Relaxed structures from a DFT study of Ti(OMe)4 adsorbed on Si(100)-(2×1), with one Cl on each dimer atom

They can include metastable forms and reference structures, such as a clean host or a free molecule. Learned potentials proposed many of the starting structures, and made any amorphous part.

A slab (C4Cl8H28O4Si56Ti), relaxed in r2SCAN+rVV10 with the first 32 atoms held:
101
Lattice="10.8715 0 0 0 10.8715 0 0 0 35" pbc="T T F"
H 0.805 0.805 5.004
H 6.24 0.804 5
H 1.913 1.913 5.004
H 7.35 1.914 5
H 3.523 3.523 5.004
H 8.958 3.522 5
H 4.63 4.63 5.004
H 10.068 4.632 5
H 0.804 6.24 5
H 6.241 6.241 5.004
H 7.348 7.348 5.004
H 1.914 7.35 5
H 3.522 8.958 5
H 8.959 8.959 5.004
H 4.632 10.068 5
H 10.066 10.066 5.004
Si 0 0 5.927
Si 5.436 0 5.927
Si 2.718 2.718 5.927
Si 8.154 2.718 5.927
Si 0 5.436 5.927
Si 5.436 5.436 5.927
Si 2.718 8.154 5.927
Si 8.154 8.154 5.927
Si 4.077 1.359 7.286
Si 9.513 1.359 7.286
Si 1.359 4.077 7.286
Si 6.795 4.077 7.286
Si 4.077 6.795 7.286
Si 9.513 6.795 7.286
Si 1.359 9.513 7.286
Si 6.795 9.513 7.286
Si 8.132 0.022 8.643
Si 5.457 2.697 8.643
Si 10.851 2.739 8.643
Si 8.176 5.415 8.643
Si 2.696 5.458 8.643
Si 0.023 8.131 8.642
Si 5.414 8.176 8.643
Si 2.74 10.85 8.643
Si 1.361 1.359 9.922
Si 4.075 4.077 9.923
Si 6.794 6.796 9.922
Si 9.514 9.512 9.921
Si 6.794 1.36 10.076
Si 9.514 4.077 10.077
Si 1.359 6.795 10.079
Si 4.077 9.512 10.078
Si 2.717 2.719 11.246
Si 5.434 5.438 11.243
Si 8.155 8.155 11.242
Si 0.003 10.869 11.243
Si 5.435 0.001 11.473
Si 8.155 2.718 11.471
Si 0.001 5.436 11.476
Si 2.717 8.154 11.477
Si 9.582 1.293 12.717
Si 4.011 1.425 12.727
Si 1.423 4.009 12.729
Si 6.728 4.144 12.719
Si 4.142 6.73 12.729
Si 9.447 6.861 12.723
Si 6.863 9.45 12.721
Si 1.294 9.579 12.731
Si 2.212 0.508 13.941
Si 0.496 2.216 13.946
Si 4.938 3.219 13.939
Si 3.224 4.928 13.939
Si 7.649 5.939 13.934
Si 5.943 7.654 13.933
Si 10.364 8.658 13.939
Si 8.658 10.374 13.936
Cl 2.716 0.016 15.879
Cl 8.17 0.034 15.859
Cl 5.472 2.716 15.863
Cl 10.835 2.702 15.868
Cl 2.718 5.423 15.879
Cl 8.144 5.421 15.863
Cl 10.851 8.15 15.878
Cl 5.453 8.174 15.869
H 5.553 5.537 17.344
H 10.844 5.132 17.618
H 5.763 0.523 18.026
O 7.304 1.822 18.416
O 9.418 3.899 18.421
C 5.436 5.253 18.393
H 4.609 4.541 18.468
C 10.244 5.029 18.529
H 9.656 5.946 18.653
C 6.551 0.691 18.768
H 7.195 10.677 18.792
O 6.623 4.697 18.88
H 5.185 6.15 18.968
Ti 7.825 3.396 19.14
H 0.051 4.93 19.382
H 6.087 0.807 19.754
O 7.957 3.226 20.929
H 6.792 4.618 21.912
C 7.513 3.82 22.117
H 8.36 4.245 22.665
H 7.034 3.069 22.753

A slab (C4Cl8H28O4Si56Ti), relaxed in r2SCAN+rVV10 with the first 32 atoms held:
101
Lattice="10.8715 0 0 0 10.8715 0 0 0 35" pbc="T T F"
H 0.805 0.805 5.004
H 6.24 0.804 5
H 1.913 1.913 5.004
H 7.35 1.914 5
H 3.523 3.523 5.004
H 8.958 3.522 5
H 4.63 4.63 5.004
H 10.068 4.632 5
H 0.804 6.24 5
H 6.241 6.241 5.004
H 7.348 7.348 5.004
H 1.914 7.35 5
H 3.522 8.958 5
H 8.959 8.959 5.004
H 4.632 10.068 5
H 10.066 10.066 5.004
Si 0 0 5.927
Si 5.436 0 5.927
Si 2.718 2.718 5.927
Si 8.154 2.718 5.927
Si 0 5.436 5.927
Si 5.436 5.436 5.927
Si 2.718 8.154 5.927
Si 8.154 8.154 5.927
Si 4.077 1.359 7.286
Si 9.513 1.359 7.286
Si 1.359 4.077 7.286
Si 6.795 4.077 7.286
Si 4.077 6.795 7.286
Si 9.513 6.795 7.286
Si 1.359 9.513 7.286
Si 6.795 9.513 7.286
Si 8.133 0.021 8.644
Si 5.458 2.696 8.642
Si 10.85 2.74 8.642
Si 8.176 5.415 8.643
Si 2.696 5.458 8.643
Si 0.022 8.132 8.643
Si 5.414 8.176 8.643
Si 2.74 10.849 8.643
Si 1.359 1.359 9.921
Si 4.078 4.077 9.921
Si 6.796 6.797 9.923
Si 9.513 9.511 9.925
Si 6.794 1.357 10.077
Si 9.514 4.078 10.077
Si 1.36 6.796 10.078
Si 4.076 9.511 10.078
Si 0.001 -0.001 11.244
Si 2.719 2.718 11.241
Si 5.436 5.438 11.242
Si 8.154 8.153 11.25
Si 8.154 2.718 11.469
Si 0.002 5.438 11.475
Si 2.718 8.153 11.479
Si 5.435 10.867 11.475
Si 9.576 1.293 12.721
Si 4.008 1.421 12.721
Si 1.428 4.012 12.721
Si 6.729 4.142 12.716
Si 4.145 6.727 12.73
Si 9.447 6.858 12.731
Si 6.859 9.446 12.732
Si 1.292 9.579 12.729
Si 2.208 0.51 13.939
Si 0.498 2.221 13.931
Si 4.941 3.21 13.931
Si 3.231 4.922 13.936
Si 7.652 5.93 13.942
Si 5.944 7.644 13.944
Si 10.361 8.664 13.939
Si 8.652 10.377 13.946
Cl 5.475 2.703 15.846
Cl 2.697 0.026 15.883
Cl 8.17 0.022 15.876
Cl 10.864 2.746 15.854
Cl 2.749 5.41 15.883
Cl 8.142 5.403 15.872
Cl 5.452 8.137 15.884
Cl 10.858 8.171 15.882
H 10.863 5.463 17.287
H 10.559 0.045 17.587
H 6.094 4.958 18.103
C 10.798 5.268 18.361
O 7.211 3.266 18.469
C 10.572 0.552 18.556
H 0.566 1.223 18.582
O 10.091 4.089 18.596
O 9.369 1.255 18.741
H 5.216 3.592 18.818
C 6.166 4.136 18.824
H 0.943 5.184 18.759
H 10.304 6.121 18.839
Ti 8.85 2.93 19.171
H 10.686 10.669 19.341
H 6.317 4.557 19.825
O 8.701 3.091 20.956
H 9.161 1.484 22.165
C 8.995 2.565 22.217
H 9.894 3.037 22.627
H 8.163 2.755 22.901

A slab (C4Cl8H28O4Si56Ti), relaxed in r2SCAN+rVV10 with the first 32 atoms held:
101
Lattice="10.8715 0 0 0 10.8715 0 0 0 35" pbc="T T F"
H 0.805 0.805 5.004
H 6.24 0.804 5
H 1.913 1.913 5.004
H 7.35 1.914 5
H 3.523 3.523 5.004
H 8.958 3.522 5
H 4.63 4.63 5.004
H 10.068 4.632 5
H 0.804 6.24 5
H 6.241 6.241 5.004
H 7.348 7.348 5.004
H 1.914 7.35 5
H 3.522 8.958 5
H 8.959 8.959 5.004
H 4.632 10.068 5
H 10.066 10.066 5.004
Si 0 0 5.927
Si 5.436 0 5.927
Si 2.718 2.718 5.927
Si 8.154 2.718 5.927
Si 0 5.436 5.927
Si 5.436 5.436 5.927
Si 2.718 8.154 5.927
Si 8.154 8.154 5.927
Si 4.077 1.359 7.286
Si 9.513 1.359 7.286
Si 1.359 4.077 7.286
Si 6.795 4.077 7.286
Si 4.077 6.795 7.286
Si 9.513 6.795 7.286
Si 1.359 9.513 7.286
Si 6.795 9.513 7.286
Si 8.132 0.023 8.642
Si 5.458 2.696 8.643
Si 10.85 2.74 8.643
Si 8.175 5.415 8.643
Si 2.697 5.457 8.643
Si 0.022 8.132 8.643
Si 5.414 8.176 8.643
Si 2.74 10.849 8.642
Si 1.36 1.358 9.921
Si 4.08 4.077 9.923
Si 6.793 6.795 9.923
Si 9.511 9.512 9.921
Si 6.795 1.359 10.079
Si 9.512 4.077 10.077
Si 1.36 6.794 10.076
Si 4.078 9.513 10.078
Si -0.001 -0.001 11.241
Si 2.721 2.716 11.243
Si 5.437 5.435 11.248
Si 8.151 8.155 11.243
Si 5.437 -0.001 11.477
Si 8.153 2.719 11.476
Si -0.001 5.436 11.471
Si 2.719 8.152 11.473
Si 9.579 1.293 12.723
Si 4.013 1.424 12.728
Si 1.426 4.011 12.718
Si 6.732 4.144 12.732
Si 4.143 6.729 12.728
Si 9.444 6.861 12.718
Si 6.86 9.446 12.73
Si 1.291 9.575 12.719
Si 2.212 0.498 13.931
Si 0.507 2.214 13.93
Si 4.929 3.225 13.94
Si 3.215 4.934 13.94
Si 7.658 5.939 13.948
Si 5.942 7.646 13.942
Si 10.368 8.652 13.935
Si 8.662 10.367 13.937
Cl 8.172 0.001 15.877
Cl 0.021 2.72 15.864
Cl 5.428 2.732 15.882
Cl 2.679 5.427 15.864
Cl 8.183 5.456 15.875
Cl 5.437 8.139 15.879
Cl 10.856 8.12 15.857
Cl 2.7 10.849 15.867
H 2.579 2.595 17.384
H 8.208 2.956 17.455
H 2.302 7.49 18.083
C 2.607 2.845 18.449
C 8.697 2.989 18.434
O 0.73 6.202 18.381
H 9.341 2.108 18.527
H 3.392 3.593 18.604
O 9.434 4.181 18.555
C 1.475 7.323 18.782
H 0.84 8.214 18.782
O 1.363 3.323 18.871
H 2.867 1.942 19.011
H 7.925 2.945 19.209
Ti 0.198 4.659 19.167
H 1.889 7.191 19.788
O 0.107 4.964 20.94
H 9.073 5.04 21.733
C 10.123 5.102 22.038
H 10.288 6.07 22.52
H 10.322 4.313 22.77

A slab (C4Cl8H28O4Si56Ti), relaxed in r2SCAN+rVV10 with the first 32 atoms held:
101
Lattice="10.8715 0 0 0 10.8715 0 0 0 35" pbc="T T F"
H 0.805 0.805 5.004
H 6.24 0.804 5
H 1.913 1.913 5.004
H 7.35 1.914 5
H 3.523 3.523 5.004
H 8.958 3.522 5
H 4.63 4.63 5.004
H 10.068 4.632 5
H 0.804 6.24 5
H 6.241 6.241 5.004
H 7.348 7.348 5.004
H 1.914 7.35 5
H 3.522 8.958 5
H 8.959 8.959 5.004
H 4.632 10.068 5
H 10.066 10.066 5.004
Si 0 0 5.927
Si 5.436 0 5.927
Si 2.718 2.718 5.927
Si 8.154 2.718 5.927
Si 0 5.436 5.927
Si 5.436 5.436 5.927
Si 2.718 8.154 5.927
Si 8.154 8.154 5.927
Si 4.077 1.359 7.286
Si 9.513 1.359 7.286
Si 1.359 4.077 7.286
Si 6.795 4.077 7.286
Si 4.077 6.795 7.286
Si 9.513 6.795 7.286
Si 1.359 9.513 7.286
Si 6.795 9.513 7.286
Si 8.132 0.022 8.643
Si 5.458 2.696 8.643
Si 10.85 2.74 8.643
Si 8.176 5.415 8.642
Si 2.696 5.457 8.643
Si 0.021 8.132 8.643
Si 5.414 8.176 8.642
Si 2.74 10.851 8.642
Si 1.36 1.361 9.922
Si 4.077 4.076 9.922
Si 6.796 6.796 9.922
Si 9.512 9.513 9.923
Si 6.795 1.36 10.078
Si 9.511 4.076 10.077
Si 1.358 6.794 10.076
Si 4.078 9.515 10.076
Si 0 0.002 11.242
Si 2.718 2.718 11.246
Si 5.437 5.436 11.242
Si 8.153 8.155 11.246
Si 5.436 0.003 11.476
Si 8.153 2.718 11.477
Si 10.87 5.434 11.473
Si 2.718 8.155 11.469
Si 9.579 1.293 12.727
Si 4.011 1.426 12.73
Si 1.422 4.011 12.725
Si 6.728 4.144 12.728
Si 4.141 6.73 12.716
Si 9.447 6.859 12.724
Si 6.86 9.449 12.727
Si 1.293 9.578 12.718
Si 2.216 0.498 13.938
Si 0.507 2.211 13.94
Si 4.923 3.233 13.937
Si 3.213 4.943 13.936
Si 7.646 5.944 13.938
Si 5.934 7.652 13.934
Si 10.376 8.65 13.937
Si 8.666 10.361 13.936
Cl 0.018 2.704 15.88
Cl 5.415 2.756 15.885
Cl 2.723 5.47 15.86
Cl 8.138 5.459 15.881
Cl 5.417 8.134 15.867
Cl 0.031 8.167 15.86
Cl 2.707 10.859 15.871
Cl 8.183 10.855 15.881
H 5.346 0.017 17.172
H 5.34 5.979 17.982
H 0.571 10.77 17.953
C 5.41 10.693 18.246
H 6.317 10.11 18.436
O 3.698 7.087 18.521
O 1.481 9.014 18.53
H 4.008 5.072 18.721
H 10.383 9.55 18.685
C 0.506 10.003 18.732
O 4.275 10.008 18.685
H 5.491 0.781 18.767
C 4.566 6.013 18.755
Ti 3.157 8.689 19.148
H 5.05 6.096 19.735
H 0.618 10.487 19.709
O 3.159 8.685 20.949
H 4.391 10.14 21.743
C 3.731 9.323 22.056
H 4.315 8.607 22.643
H 2.947 9.735 22.698

A slab (C4Cl8H28O4Si56Ti), relaxed in r2SCAN+rVV10 with the first 32 atoms held:
101
Lattice="10.8715 0 0 0 10.8715 0 0 0 35" pbc="T T F"
H 0.805 0.805 5.004
H 6.24 0.804 5
H 1.913 1.913 5.004
H 7.35 1.914 5
H 3.523 3.523 5.004
H 8.958 3.522 5
H 4.63 4.63 5.004
H 10.068 4.632 5
H 0.804 6.24 5
H 6.241 6.241 5.004
H 7.348 7.348 5.004
H 1.914 7.35 5
H 3.522 8.958 5
H 8.959 8.959 5.004
H 4.632 10.068 5
H 10.066 10.066 5.004
Si 0 0 5.927
Si 5.436 0 5.927
Si 2.718 2.718 5.927
Si 8.154 2.718 5.927
Si 0 5.436 5.927
Si 5.436 5.436 5.927
Si 2.718 8.154 5.927
Si 8.154 8.154 5.927
Si 4.077 1.359 7.286
Si 9.513 1.359 7.286
Si 1.359 4.077 7.286
Si 6.795 4.077 7.286
Si 4.077 6.795 7.286
Si 9.513 6.795 7.286
Si 1.359 9.513 7.286
Si 6.795 9.513 7.286
Si 8.133 0.024 8.646
Si 5.467 2.689 8.639
Si 10.845 2.74 8.643
Si 8.173 5.414 8.647
Si 2.698 5.454 8.64
Si 0.011 8.141 8.642
Si 5.42 8.173 8.644
Si 2.739 10.854 8.642
Si 1.349 1.357 9.921
Si 4.09 4.071 9.908
Si 6.8 6.796 9.936
Si 9.511 9.524 9.937
Si 6.811 1.369 10.088
Si 9.488 4.055 10.082
Si 1.342 6.79 10.057
Si 4.093 9.527 10.068
Si 2.727 2.713 11.22
Si 5.453 5.407 11.244
Si 10.85 0.03 11.266
Si 8.149 8.169 11.266
Si 10.844 5.426 11.449
Si 2.712 8.161 11.418
Si 5.459 0.011 11.482
Si 8.151 2.708 11.532
Si 4.12 6.732 12.641
Si 4.024 1.434 12.715
Si 1.414 4.012 12.671
Si 9.436 6.843 12.725
Si 1.304 9.573 12.673
Si 9.569 1.287 12.834
Si 6.711 4.132 12.799
Si 6.878 9.476 12.771
Si 2.244 0.471 13.9
Si 0.581 2.204 13.916
Si 3.17 4.98 13.877
Si 7.603 5.989 13.949
Si 5.867 7.667 13.879
Si 10.426 8.614 13.903
Si 4.842 3.262 13.96
Si 8.713 10.317 14.035
Cl 8.085 2.488 15.034
O 8.393 10.546 15.677
Cl 2.659 5.524 15.799
Cl 0.235 8.061 15.781
Cl 5.144 8.095 15.772
H 8.118 8.468 15.837
Cl 2.71 10.826 15.847
Cl 0.406 2.778 15.906
Cl 4.975 2.845 15.979
Cl 8.047 5.709 15.953
C 8.138 9.354 16.471
H 7.176 9.484 16.953
Ti 8.539 1.449 17.114
H 8.938 9.259 17.2
O 9.942 0.469 17.714
O 7.018 0.835 17.841
H 10.025 4.555 17.902
O 8.784 2.929 18.043
H 0.933 1.178 18.223
H 5.084 1.139 18.426
C 9.34 4.079 18.61
C 0.088 0.64 18.663
C 6.1 1.257 18.815
H 8.547 4.787 18.864
H 0.439 10.53 18.996
H 6.26 2.309 19.073
H 10.599 1.197 19.535
H 9.891 3.819 19.519
H 6.206 0.646 19.717

The free adsorbate (C4H12O4Ti), relaxed in r2SCAN+rVV10:
21
C4H12O4Ti
Ti 0.259 -0.194 -0.224
C -0.882 -2.974 -0.623
O -0.368 -1.715 -0.958
H -0.798 -3.165 0.452
H -1.937 -3.039 -0.907
H -0.332 -3.753 -1.159
C 2.771 1.27 -0.932
O 1.851 0.216 -0.99
H 3.351 1.232 -0.004
H 2.268 2.243 -0.988
H 3.465 1.194 -1.775
C -2.044 1.605 -1.146
O -0.89 1.165 -0.487
H -2.758 2.005 -0.421
H -2.523 0.787 -1.693
H -1.791 2.398 -1.856
C 0.056 0.168 2.786
O 0.438 -0.385 1.558
H 0.939 0.504 3.338
H -0.462 -0.584 3.389
H -0.614 1.022 2.641
